Relaxed point defects in NiAl32Sb32 (P-43m)

Each is one defect in a periodic cell, named by the atoms that it adds and removes. Nearby atoms may have rearranged, and its site needn't be the most stable one. Unless it was free, the lattice is the bulk crystal's, which may come from another functional.

One interstitial H atom (Al32HNiSb32, charge +1), loosely relaxed in r2SCAN:
66
Lattice="12.3496 0 0 0 12.3496 0 0 0 12.3496" pbc="T T T"
Sb 3.096 6.166 -0.001
Sb 12.333 9.217 0.049
Ni 0.979 11.625 0.74
H 3.186 1.452 0.917
Al 1.453 1.538 1.535
Al 7.708 1.545 1.516
Al 4.608 4.6 1.546
Al 10.812 4.659 1.522
Al 10.784 10.81 1.527
Al 1.573 7.688 1.565
Al 7.73 7.702 1.552
Al 4.725 10.739 1.611
Sb 9.248 3.114 3.033
Sb 6.186 0.024 3.1
Sb 3.036 3.088 3.115
Sb 6.17 6.15 3.072
Sb 12.343 6.183 3.091
Sb 3.108 9.24 3.094
Sb 9.258 9.264 3.089
Sb 0.004 12.253 3.124
Al 4.616 1.548 4.632
Al 10.795 1.595 4.567
Al 7.721 4.634 4.624
Al 4.652 7.7 4.632
Al 10.804 7.727 4.633
Al 7.714 10.807 4.627
Al 1.523 4.67 4.659
Al 1.586 10.754 4.669
Sb 9.277 0.022 6.111
Sb 6.169 3.097 6.16
Sb 12.332 3.1 6.155
Sb 3.09 6.205 6.195
Sb 9.26 6.181 6.168
Sb 0.004 9.251 6.19
Sb 6.17 9.263 6.172
Sb 3.092 12.347 6.179
Al 1.531 1.553 7.678
Al 7.749 1.566 7.672
Al 4.637 4.647 7.706
Al 10.797 4.644 7.717
Al 7.715 7.722 7.709
Al 4.627 10.804 7.72
Al 10.79 10.829 7.668
Al 1.55 7.75 7.76
Sb 12.289 0.055 9.206
Sb 3.058 3.107 9.221
Sb 9.259 9.292 9.226
Sb 6.232 12.331 9.201
Sb 9.24 3.116 9.253
Sb 0.004 6.184 9.266
Sb 6.157 6.2 9.258
Sb 3.067 9.333 9.337
Al 4.701 1.588 10.647
Al 10.778 1.574 10.793
Al 1.549 4.646 10.802
Al 7.697 4.654 10.797
Al 4.623 7.733 10.821
Al 10.774 7.737 10.759
Al 1.349 10.834 10.776
Al 7.733 10.812 10.802
Sb 9.265 0.012 12.338
Sb 6.155 3.079 12.325
Sb 12.34 3.106 12.321
Sb 9.264 6.188 12.329
Sb 6.211 9.245 12.339
Sb 3.252 12.277 12.298

One interstitial H atom (Al32HNiSb32, charge -1), loosely relaxed in r2SCAN:
66
Lattice="12.3496 0 0 0 12.3496 0 0 0 12.3496" pbc="T T T"
Sb 9.07 0.045 0.035
Sb 6.128 3.147 0.018
Sb 9.206 6.229 0.022
Sb 12.3 3.282 0.05
Sb 3.058 6.237 0.053
Sb 6.106 9.286 0.055
H 11.859 0.43 0.457
Al 1.257 1.37 1.364
Al 10.985 11.106 1.363
Al 7.618 1.603 1.6
Al 4.565 4.641 1.592
Al 10.738 4.735 1.608
Al 1.505 7.786 1.592
Al 7.708 7.787 1.595
Al 4.563 10.841 1.597
Sb 2.99 2.985 2.979
Sb 9.37 9.36 2.977
Sb 6.129 0.02 3.143
Sb 9.219 3.123 3.125
Sb 6.143 6.206 3.103
Sb 12.326 6.227 3.143
Sb 3.029 9.317 3.164
Sb 12.305 0.051 3.278
Al 4.563 1.594 4.635
Al 1.548 4.58 4.574
Al 10.749 7.787 4.638
Al 7.777 10.799 4.575
Al 10.743 1.608 4.733
Al 7.674 4.67 4.67
Al 4.604 7.743 4.652
Al 1.5 10.844 4.746
Sb 3.06 6.144 6.143
Sb 6.208 9.286 6.14
Sb 9.206 0.021 6.225
Sb 3.06 0.055 6.234
Sb 6.141 3.103 6.203
Sb 12.329 3.147 6.222
Sb 9.242 6.204 6.203
Sb 12.29 9.287 6.239
Al 4.603 4.652 7.744
Al 1.499 7.676 7.674
Al 7.696 7.743 7.743
Al 4.677 10.852 7.668
Al 1.507 1.595 7.782
Al 7.709 1.596 7.782
Al 10.753 4.642 7.783
Al 10.754 10.843 7.79
Sb 3.236 9.119 9.111
Sb 6.111 0.056 9.284
Sb 3.03 3.163 9.318
Sb 6.204 6.144 9.286
Sb 12.292 6.241 9.287
Sb 9.185 9.317 9.319
Sb 0.049 12.305 9.305
Sb 9.362 2.988 9.357
Al 1.741 10.606 10.608
Al 4.567 1.597 10.838
Al 7.773 4.583 10.801
Al 1.5 4.745 10.844
Al 4.671 7.674 10.847
Al 10.758 7.791 10.845
Al 7.597 10.841 10.842
Al 10.977 1.379 11.087
Ni 0.442 12.004 11.949
Sb 0.052 9.315 12.301
Sb 3.056 12.301 12.298

One interstitial H atom (Al64HNi2Sb64, atomic moments summing to 0.7 μB), relaxed in r2SCAN:
131
Lattice="12.3496 12.3496 0 12.3496 0 -12.3496 0 12.3496 -12.3496" pbc="T T T"
Al 13.871 13.872 -23.19
Al 16.978 16.983 -23.157
Al 20.08 20.081 -23.158
Al 23.189 23.19 -23.187
Sb 12.357 12.357 -21.613
Sb 15.424 15.424 -21.636
Sb 18.531 18.533 -21.621
Sb 21.637 21.637 -21.632
Al 13.905 10.807 -20.07
Al 10.807 13.905 -20.071
Al 16.982 13.905 -20.078
Al 13.903 16.984 -20.08
Al 20.072 16.993 -20.068
Al 16.991 20.073 -20.068
Al 23.161 20.083 -20.074
Al 20.081 23.161 -20.075
Sb 12.359 9.269 -18.522
Sb 9.268 12.358 -18.523
Sb 15.455 12.353 -18.538
Sb 18.532 15.445 -18.529
Sb 12.353 15.456 -18.539
Sb 15.442 18.533 -18.529
Sb 21.622 18.533 -18.528
Sb 18.53 21.625 -18.528
Al 13.908 7.728 -16.977
Al 10.774 10.774 -16.984
Al 16.983 10.805 -16.981
Al 7.735 13.906 -16.969
Al 13.922 13.922 -17.024
Al 20.08 13.903 -16.98
Al 10.806 16.978 -16.976
Al 16.992 16.993 -16.989
Al 23.158 16.981 -16.976
Al 13.902 20.082 -16.98
Al 20.071 20.074 -16.987
Al 16.978 23.16 -16.976
Sb 12.367 12.363 -15.525
Sb 18.54 12.351 -15.454
Sb 12.351 18.542 -15.454
Sb 12.358 6.178 -15.447
Sb 9.253 9.255 -15.415
Sb 15.424 9.294 -15.426
Sb 6.174 12.359 -15.447
Sb 9.306 15.413 -15.415
Sb 15.447 15.448 -15.444
Sb 21.637 15.422 -15.421
Sb 18.531 18.533 -15.441
Sb 15.422 21.637 -15.421
Al 13.905 4.637 -13.904
Al 10.807 7.696 -13.889
Al 16.977 7.729 -13.908
Al 7.689 10.806 -13.891
Al 13.854 10.82 -13.854
Al 20.073 10.806 -13.902
Al 4.634 13.907 -13.903
Al 17.025 13.918 -13.918
Al 23.194 13.867 -13.867
Al 7.737 16.97 -13.904
Al 13.921 17.031 -13.92
Al 20.08 16.982 -13.903
Al 10.806 20.074 -13.901
Al 16.981 20.08 -13.901
Al 13.867 23.193 -13.868
Al 10.831 13.839 -13.831
Ni 13.121 13.132 -13.104
Sb 12.352 3.102 -12.356
Sb 15.446 6.179 -12.358
Sb 18.525 9.264 -12.358
Sb 3.1 12.353 -12.355
Sb 15.529 12.355 -12.365
Sb 21.612 12.357 -12.357
Sb 6.174 15.45 -12.355
Sb 12.361 15.54 -12.362
Sb 18.539 15.453 -12.353
Sb 9.265 18.527 -12.356
Sb 15.455 18.54 -12.351
Sb 12.357 21.613 -12.355
Sb 9.256 6.17 -12.349
Sb 12.345 9.222 -12.349
Sb 6.168 9.256 -12.347
Sb 9.204 12.345 -12.343
H 12.241 12.29 -12.234
Al 10.849 10.857 -10.85
Al 10.799 4.633 -10.798
Al 7.729 7.728 -10.799
Al 13.889 7.699 -10.808
Al 4.632 10.8 -10.797
Al 16.991 10.77 -10.768
Al 13.838 13.841 -10.827
Al 7.69 13.894 -10.802
Al 20.071 13.903 -10.804
Al 10.771 16.994 -10.766
Al 16.979 16.978 -10.804
Al 13.903 20.071 -10.803
Sb 9.258 3.093 -9.258
Sb 6.179 6.177 -9.269
Sb 12.347 6.173 -9.258
Sb 3.093 9.258 -9.257
Sb 9.286 9.284 -9.29
Sb 15.417 9.253 -9.251
Sb 6.169 12.347 -9.253
Sb 18.527 12.357 -9.264
Sb 9.252 15.418 -9.251
Sb 15.419 15.416 -9.303
Sb 12.358 18.528 -9.259
Sb 12.344 12.347 -9.207
Al 7.716 4.639 -7.714
Al 4.641 7.714 -7.716
Al 10.798 7.729 -7.729
Al 7.731 10.797 -7.731
Al 13.891 10.806 -7.691
Al 10.804 13.893 -7.689
Al 16.973 13.907 -7.731
Al 13.907 16.969 -7.733
Sb 6.182 3.084 -6.178
Sb 3.09 6.173 -6.183
Sb 9.269 6.176 -6.178
Sb 6.18 9.266 -6.18
Sb 12.346 9.256 -6.17
Sb 9.254 12.346 -6.17
Sb 15.447 12.357 -6.176
Sb 12.354 15.449 -6.174
Al 4.643 4.638 -4.64
Al 7.718 7.715 -4.639
Al 10.799 10.8 -4.631
Al 13.905 13.906 -4.636
Sb 3.097 3.098 -3.098
Sb 6.184 6.174 -3.087
Sb 9.258 9.258 -3.093
Sb 12.353 12.355 -3.102
Ni 0.005 0.006 -0.005
